Relaxed surfaces of TaTi3C4 (Pm-3m)

Miller indices refer to the conventional cell with roughly a = 4.4 Å. A slab's termination, or an adsorbate's site, needn't be the most stable one. Unless it was free, the lattice is the bulk crystal's, which may come from another functional.

A (100) slab (8 C, 2 Ta and 6 Ti atoms), relaxed in r2SCAN with the first 8 atoms held:
16
Lattice="4.3658 0 0 0 4.3658 0 0 0 21.4488" pbc="T T F"
C 2.183 0 6.157
C 0 2.183 6.157
Ta 0 0 6.311
Ti 2.183 2.183 6.305
C 0 0 8.383
Ti 2.183 0 8.383
Ti 0 2.183 8.383
C 2.183 2.183 8.383
Ta 0 0 10.547
C 2.183 0 10.57
C 0 2.183 10.57
Ti 2.183 2.183 10.552
Ti 2.183 0 12.658
Ti 0 2.183 12.658
C 2.183 2.183 12.747
C 0 0 12.772

A (100) slab (8 C, 2 Ta and 6 Ti atoms), relaxed in r2SCAN with the first 8 atoms held:
16
Lattice="4.3658 0 0 0 4.3658 0 0 0 21.4488" pbc="T T F"
C 0 0 6.171
C 2.183 2.183 6.195
Ti 2.183 0 6.287
Ti 0 2.183 6.287
Ta 0 0 8.383
C 2.183 0 8.383
C 0 2.183 8.383
Ti 2.183 2.183 8.383
Ti 2.183 0 10.533
Ti 0 2.183 10.533
C 0 0 10.588
C 2.183 2.183 10.577
Ta 0 0 12.64
Ti 2.183 2.183 12.641
C 2.183 0 12.788
C 0 2.183 12.788

A (100) slab with H added as an adsorbate (16 C, 1 H, 4 Ta and 12 Ti atoms), relaxed in r2SCAN with the first 16 atoms held:
33
Lattice="4.3658 4.3658 0 -4.3658 4.3658 0 0 0 21.4488" pbc="T T F"
C 0 2.183 6.157
C -2.183 4.366 6.157
C 2.183 4.366 6.157
C 0 6.549 6.157
Ta 0 0 6.311
Ti -2.183 2.183 6.305
Ti 2.183 2.183 6.305
Ta 0 4.366 6.311
C 0 0 8.383
C -2.183 2.183 8.383
Ti 0 2.183 8.383
C 2.183 2.183 8.383
Ti -2.183 4.366 8.383
C 0 4.366 8.383
Ti 2.183 4.366 8.383
Ti 0 6.549 8.383
Ta 0 0 10.537
Ti -2.183 2.183 10.513
Ti 2.183 2.183 10.538
Ta 0 4.366 10.537
C 0.004 2.183 10.576
C -2.183 4.37 10.576
C 2.183 4.362 10.576
C -0.004 6.549 10.576
Ti -0.041 2.183 12.638
Ti -2.183 4.325 12.638
Ti 2.183 4.406 12.638
Ti 0.04 6.549 12.638
C 0 0 12.775
C 2.182 2.182 12.808
C -0.001 4.365 12.775
C 2.182 6.548 12.752
H 2.195 2.195 13.926

A (100) slab with H added as an adsorbate (16 C, 1 H, 4 Ta and 12 Ti atoms), relaxed in r2SCAN with the first 16 atoms held:
33
Lattice="4.3658 4.3658 0 -4.3658 4.3658 0 0 0 21.4488" pbc="T T F"
C 0 0 6.171
C -2.183 2.183 6.195
C 2.183 2.183 6.195
C 0 4.366 6.171
Ti 0 2.183 6.287
Ti -2.183 4.366 6.287
Ti 2.183 4.366 6.287
Ti 0 6.549 6.287
Ta 0 0 8.383
Ti -2.183 2.183 8.383
C 0 2.183 8.383
Ti 2.183 2.183 8.383
C -2.183 4.366 8.383
Ta 0 4.366 8.383
C 2.183 4.366 8.383
C 0 6.549 8.383
Ti 0 2.183 10.529
Ti -2.183 4.366 10.515
Ti 2.183 4.366 10.522
Ti 0 6.549 10.529
C 2.183 2.191 10.584
C 0.005 4.366 10.589
C 4.361 4.366 10.589
C 2.183 6.542 10.584
Ti -2.183 2.212 12.623
Ta -4.323 4.365 12.623
Ta -0.043 4.365 12.623
Ti -2.183 6.52 12.623
C 0 2.182 12.786
C -2.183 4.366 12.802
C 0 6.548 12.786
C 2.183 4.366 12.899
H 2.183 4.366 14.019
